Relaxed crystal structures

CsNaWOF6 (Cmc21), relaxed in r2SCAN:
{"group": "Cmc2_1", "cell": {"a": 6.751, "b": 11.301, "c": 8.448}, "sites": [["Cs", "4a", 0, 0.0061, 0], ["Na", "4a", 0, 0.6871, 0.2541], ["W", "4a", 0, 0.3094, 0.2637], ["O", "4a", 0, 0.3136, 0.4665], ["F", "4a", 0, 0.2948, 0.0281], ["F", "4a", 0, 0.4789, 0.2338], ["F", "8b", 0.2774, 0.3588, 0.2425], ["F", "8b", 0.1689, 0.1671, 0.2557]]}

CsRbNaTlF6 (F-43m), relaxed in r2SCAN:
{"group": "F-43m", "cell": {"a": 8.898}, "sites": [["Tl", "4a", 0, 0, 0], ["Na", "4b", 0.5, 0.5, 0.5], ["Cs", "4c", 0.25, 0.25, 0.25], ["Rb", "4d", 0.75, 0.75, 0.75], ["F", "24f", 0.244, 0, 0]]}

CsNaTeOF6 (Cmc21), relaxed in r2SCAN:
{"group": "Cmc2_1", "cell": {"a": 6.665, "b": 11.175, "c": 8.99}, "sites": [["Cs", "4a", 0, 0.004, 0], ["Na", "4a", 0, 0.6871, 0.2148], ["Te", "4a", 0, 0.3082, 0.2668], ["O", "4a", 0, 0.3124, 0.4649], ["F", "4a", 0, 0.2984, 0.0586], ["F", "4a", 0, 0.4807, 0.2371], ["F", "8b", 0.2837, 0.3581, 0.2444], ["F", "8b", 0.172, 0.1625, 0.2554]]}

CsNaSbClF6 (Cmc21), relaxed in r2SCAN:
{"group": "Cmc2_1", "cell": {"a": 6.685, "b": 11.118, "c": 9.506}, "sites": [["Cs", "4a", 0, 0.0017, 0], ["Na", "4a", 0, 0.6896, 0.2857], ["Sb", "4a", 0, 0.3097, 0.2389], ["Cl", "4a", 0, 0.3294, 0.4832], ["F", "4a", 0, 0.2938, 0.0381], ["F", "4a", 0, 0.4851, 0.2173], ["F", "8b", 0.2862, 0.3602, 0.235], ["F", "8b", 0.1724, 0.1626, 0.2507]]}

KNaTeOF6 (P21/c), relaxed in r2SCAN:
{"group": "P2_1/c", "cell": {"a": 5.568, "b": 11.005, "c": 10.27, "beta": 103.73}, "sites": [["K", "4e", 0.2814, 0.4033, 0.1241], ["Na", "4e", 0.7718, 0.3027, 0.402], ["Te", "4e", 0.1498, 0.1113, 0.2453], ["O", "4e", 0.3896, 0.2155, 0.3196], ["F", "4e", 0.8949, 0.0039, 0.1696], ["F", "4e", -0.0387, 0.124, 0.3885], ["F", "4e", -0.0997, 0.2418, 0.1963], ["F", "4e", 0.2665, -0.0146, 0.3825], ["F", "4e", 0.138, 0.1609, 1.0606], ["F", "4e", 0.3541, 0.9949, 0.1729]]}

RbKNaTlF6 (P21), relaxed in r2SCAN:
{"group": "P2_1", "cell": {"a": 6.232, "b": 6.366, "c": 8.944, "beta": 90.87}, "sites": [["Tl", "2a", 0.7541, 0, 0.7676], ["K", "2a", 0.7257, -0.0028, 0.237], ["Na", "2a", 0.2128, 0.9705, -0.0203], ["Rb", "2a", 0.2267, 0.0528, 0.5043], ["F", "2a", 0.8745, 0.1123, 0.9839], ["F", "2a", 0.665, 0.9693, 0.5307], ["F", "2a", 0.441, 0.1289, 0.8131], ["F", "2a", 0.056, 0.8373, 0.7371], ["F", "2a", 0.9285, 0.2776, 0.6956], ["F", "2a", 0.6341, 0.6928, 0.8354]]}

RbKNaTlF6 (P-1), relaxed in r2SCAN:
{"group": "P-1", "cell": {"a": 6.207, "b": 6.338, "c": 9.13, "alpha": 90.52, "beta": 89.48, "gamma": 90.38}, "sites": [["Tl", "1a", 0, 0, 0], ["Tl", "1h", 0.5, 0.5, 0.5], ["K", "1b", 0, 0, 0.5], ["K", "1e", 0.5, 0.5, 0], ["Na", "2i", 0.4921, 0.9775, 0.2472], ["Rb", "2i", 0.9904, 0.4516, 0.2502], ["F", "2i", 0.132, 0.012, 0.2231], ["F", "2i", 0.7032, 0.1483, 0.0794], ["F", "2i", 0.1483, 0.3019, 0.97], ["F", "2i", 0.4449, 0.6196, 0.2777], ["F", "2i", 0.8075, 0.6523, 0.4902], ["F", "2i", 0.3567, 0.7919, 0.5881]]}

RbKNaTlF6 (P21/c), relaxed in r2SCAN:
{"group": "P2_1/c", "cell": {"a": 10.914, "b": 6.271, "c": 10.591, "beta": 109.74}, "sites": [["Tl", "2a", 0, 0, 0], ["Tl", "2d", 0.5, 0, 0.5], ["K", "4e", 0.8226, -0.0297, 0.2688], ["Na", "4e", 0.1991, 0.9922, 0.4117], ["Rb", "4e", 0.6129, 1.0079, 0.872], ["F", "4e", 1.0477, 0.0594, 0.2151], ["F", "4e", 0.8564, 0.252, 0.9638], ["F", "4e", 0.1534, 0.2214, 0.0067], ["F", "4e", 0.3883, 0.0088, 0.6321], ["F", "4e", 0.3658, 0.2313, 0.3768], ["F", "4e", 0.6418, 0.2366, 0.6166]]}

KNaLiTlF6 (P21), relaxed in r2SCAN:
{"group": "P2_1", "cell": {"a": 5.62, "b": 6.155, "c": 8.542, "beta": 88.94}, "sites": [["Tl", "2a", 0.7386, 0, 0.7647], ["Na", "2a", 0.7392, 1.0098, 0.2417], ["Li", "2a", 0.1917, 1.1475, 0.9918], ["K", "2a", 0.2138, 0.0587, 0.4946], ["F", "2a", 0.909, -0.0288, 0.9964], ["F", "2a", 0.6607, 0.9772, 0.514], ["F", "2a", 0.4072, 0.1639, 0.817], ["F", "2a", 0.0411, 0.7962, 0.698], ["F", "2a", 0.9413, 0.2839, 0.7111], ["F", "2a", 0.5961, 0.6847, 0.8361]]}

RbKNaTlF6 (P21), relaxed in HSEsol:
{"group": "P2_1", "cell": {"a": 6.204, "b": 6.325, "c": 8.901, "beta": 90.8}, "sites": [["Tl", "2a", 0.7539, 0, 0.7664], ["K", "2a", 0.7282, -0.0018, 0.2374], ["Na", "2a", 0.2133, 0.9739, -0.0217], ["Rb", "2a", 0.2291, 0.0495, 0.5064], ["F", "2a", 0.8718, 0.1118, 0.9815], ["F", "2a", 0.6633, 0.963, 0.5323], ["F", "2a", 0.4441, 0.1313, 0.8114], ["F", "2a", 0.0548, 0.8387, 0.7384], ["F", "2a", 0.9277, 0.2742, 0.6916], ["F", "2a", 0.6334, 0.6957, 0.8345]]}

RbKNaTlF6 (P21), relaxed in HSEsol:
{"group": "P2_1", "cell": {"a": 6.258, "b": 6.416, "c": 8.888, "beta": 91.45}, "sites": [["Tl", "2a", 0.7472, 0, 0.759], ["Rb", "2a", 0.7272, 1.002, 0.2376], ["Na", "2a", 0.2069, 0.9859, 0.9683], ["K", "2a", 0.232, 0.043, 0.5235], ["F", "2a", 0.8744, 0.1431, 0.9637], ["F", "2a", 0.6285, 0.9079, 0.539], ["F", "2a", 0.4357, 0.1199, 0.7981], ["F", "2a", 0.0516, 0.8512, 0.7397], ["F", "2a", 0.9057, 0.2568, 0.6514], ["F", "2a", 0.6437, 0.7118, 0.859]]}

RbKNaTlF6 (P-1), relaxed in HSEsol:
{"group": "P-1", "cell": {"a": 6.221, "b": 6.347, "c": 17.713, "alpha": 89.87, "beta": 90.77, "gamma": 90.59}, "sites": [["Tl", "1a", 0, 0, 0], ["Tl", "1b", 0, 0, 0.5], ["Tl", "2i", 0.5088, 0.5033, 0.2635], ["K", "1e", 0.5, 0.5, 0], ["K", "1h", 0.5, 0.5, 0.5], ["K", "2i", 0.0157, 0.9999, 0.2697], ["Rb", "2i", 0.9905, 0.5473, 0.1308], ["Rb", "2i", 0.5118, 0.0425, 0.127], ["Na", "2i", 0.9692, 0.486, 0.3616], ["Na", "2i", 0.5277, 0.9791, 0.3959], ["F", "2i", 0.626, 0.6237, 0.371], ["F", "2i", 0.4274, 0.4558, 0.1459], ["F", "2i", 0.1983, 0.6363, 0.2766], ["F", "2i", 0.8077, 0.3417, 0.2507], ["F", "2i", 0.6841, 0.7757, 0.2252], ["F", "2i", 0.3795, 0.2079, 0.3041], ["F", "2i", 0.0689, 0.9841, 0.1203], ["F", "2i", 0.7097, 0.8283, 0.0171], ["F", "2i", 0.8309, 0.2858, 0.0178], ["F", "2i", 0.866, 0.1441, 0.3991], ["F", "2i", 0.3172, 0.1332, 0.4842], ["F", "2i", 0.1168, 0.7323, 0.44]]}

CsKNaTlF6 (P-1), relaxed in HSEsol:
{"group": "P-1", "cell": {"a": 6.348, "b": 6.376, "c": 17.993, "alpha": 90.48, "beta": 90.49, "gamma": 90.67}, "sites": [["Tl", "1a", 0, 0, 0], ["Tl", "1b", 0, 0, 0.5], ["Tl", "2i", 0.5134, 0.4993, 0.2679], ["K", "1e", 0.5, 0.5, 0], ["K", "1h", 0.5, 0.5, 0.5], ["K", "2i", 0.0197, -0.0026, 0.2744], ["Cs", "2i", 0.9915, 0.5229, 0.1299], ["Cs", "2i", 0.5056, 0.0185, 0.1291], ["Na", "2i", 0.9647, 0.4886, 0.3628], ["Na", "2i", 0.5345, 0.9803, 0.3975], ["F", "2i", 0.6204, 0.6181, 0.375], ["F", "2i", 0.4565, 0.4673, 0.1495], ["F", "2i", 0.2077, 0.6321, 0.2785], ["F", "2i", 0.8064, 0.3355, 0.2591], ["F", "2i", 0.6964, 0.7703, 0.2368], ["F", "2i", 0.3819, 0.2041, 0.3039], ["F", "2i", 0.0347, 1.0137, 0.1207], ["F", "2i", 0.7343, 0.801, 0.0127], ["F", "2i", 0.799, 0.263, 0.0051], ["F", "2i", 0.868, 0.1449, 0.4019], ["F", "2i", 0.3154, 0.1282, 0.4839], ["F", "2i", 0.1061, 0.7339, 0.4386]]}

RbKNaInCl6 (P21), relaxed in HSEsol:
{"group": "P2_1", "cell": {"a": 6.952, "b": 7.899, "c": 10.515, "beta": 89.63}, "sites": [["In", "2a", 0.75, 0, 0.761], ["K", "2a", 0.7378, 0.988, 0.2424], ["Na", "2a", 0.2442, 0.9064, 0.9439], ["Rb", "2a", 0.2137, 0.0694, 0.4981], ["Cl", "2a", 0.8857, 0.0706, 0.9768], ["Cl", "2a", 0.6544, 0.9541, 0.5324], ["Cl", "2a", 0.4457, 0.1525, 0.8081], ["Cl", "2a", 0.0461, 0.824, 0.7168], ["Cl", "2a", 0.9129, 0.2673, 0.6874], ["Cl", "2a", 0.5842, 0.7365, 0.8371]]}

RbKNaGaCl6 (P21), relaxed in r2SCAN:
{"group": "P2_1", "cell": {"a": 6.877, "b": 7.687, "c": 10.361, "beta": 89.21}, "sites": [["Ga", "2a", 0.7666, 0, 0.7692], ["K", "2a", 0.7205, 0.9882, 0.2492], ["Na", "2a", 0.2608, 0.8971, 0.964], ["Rb", "2a", 0.2107, 0.0723, 0.4857], ["Cl", "2a", 0.8876, 0.0482, 0.9804], ["Cl", "2a", 0.6657, 0.9728, 0.5474], ["Cl", "2a", 0.481, 0.153, 0.825], ["Cl", "2a", 0.0538, 0.8348, 0.7199], ["Cl", "2a", 0.9224, 0.2646, 0.7057], ["Cl", "2a", 0.6085, 0.7351, 0.8272]]}

KNaLiTlF6 (P21), relaxed in r2SCAN:
{"group": "P2_1", "cell": {"a": 5.913, "b": 5.921, "c": 8.254, "beta": 87.66}, "sites": [["Tl", "2a", 0.6876, 0, 0.7642], ["K", "2a", 0.7429, 0.0482, 0.28], ["Li", "2a", 0.1732, 0.1524, 0.9761], ["Na", "2a", 0.2235, 0.0568, 0.5097], ["F", "2a", 0.9153, 0.9687, 0.9766], ["F", "2a", 0.53, 0.8448, 0.5491], ["F", "2a", 0.3401, 0.1264, 0.7817], ["F", "2a", -0.0356, 0.8323, 0.6265], ["F", "2a", 0.8413, 0.3127, 0.706], ["F", "2a", 0.5799, 0.698, 0.8911]]}

RbNaLiTlF6 (P21), relaxed in r2SCAN:
{"group": "P2_1", "cell": {"a": 6.469, "b": 5.499, "c": 7.995, "beta": 93.49}, "sites": [["Rb", "2a", 0.1686, 0, 0.243], ["Na", "2a", 0.234, 0.5169, 0.493], ["Li", "2a", 0.3021, 0.5191, 0.9766], ["Tl", "2a", 0.3585, 0.0593, 0.7629], ["F", "2a", 0.0976, 0.142, 0.5788], ["F", "2a", 0.1401, 0.2231, 0.9217], ["F", "2a", 0.2446, 0.6854, 0.7568], ["F", "2a", 0.3168, 0.4571, 0.2207], ["F", "2a", 0.4585, 0.8214, 0.0434], ["F", "2a", 0.4983, 0.7772, 0.4302]]}

RbNaLiTlF6 (C2/c), relaxed in r2SCAN:
{"group": "C2/c", "cell": {"a": 8.32, "b": 8.053, "c": 9.05, "beta": 90.82}, "sites": [["Rb", "4e", 0, 0.0164, 0.25], ["Na", "4c", 0.25, 0.25, 0], ["Li", "4e", 0, 0.5103, 0.25], ["Tl", "4d", 0.25, 0.25, 0.5], ["F", "8f", 0.0171, 0.335, 0.407], ["F", "8f", 0.1694, 0.317, 0.7268], ["F", "8f", 0.1732, 0.0006, 0.5059]]}

RbNaLiTlF6 (P21), relaxed in r2SCAN:
{"group": "P2_1", "cell": {"a": 5.71, "b": 6.191, "c": 8.706, "beta": 88.6}, "sites": [["Tl", "2a", 0.7424, 0, 0.7709], ["Na", "2a", 0.7382, 0.0111, 0.2358], ["Li", "2a", 0.1897, 0.1507, 0.9884], ["Rb", "2a", 0.2199, 0.0441, 0.491], ["F", "2a", 0.9074, 0.9733, 0.9978], ["F", "2a", 0.6877, 0.9969, 0.5207], ["F", "2a", 0.4169, 0.1678, 0.8185], ["F", "2a", 0.0374, 0.7901, 0.7122], ["F", "2a", 0.9555, 0.2772, 0.728], ["F", "2a", 0.5934, 0.6894, 0.8406]]}

RbNaLiTlF6 (P21/c), relaxed in r2SCAN:
{"group": "P2_1/c", "cell": {"a": 10.41, "b": 6.009, "c": 10.054, "beta": 109.55}, "sites": [["Tl", "2a", 0, 0, 0], ["Tl", "2d", 0.5, 0, 0.5], ["Na", "4e", 0.7931, 0.9979, 0.2726], ["Li", "4e", 0.1603, 0.9808, 0.403], ["Rb", "4e", 0.6251, 0.0083, 0.8763], ["F", "4e", 0.0214, 0.0172, 0.2255], ["F", "4e", 0.856, 0.2695, 0.9633], ["F", "4e", 0.149, 0.265, 0.0244], ["F", "4e", 0.3966, 0.0047, 0.6492], ["F", "4e", 0.3764, 0.2764, 0.3873], ["F", "4e", 0.6826, 0.1918, 0.6305]]}
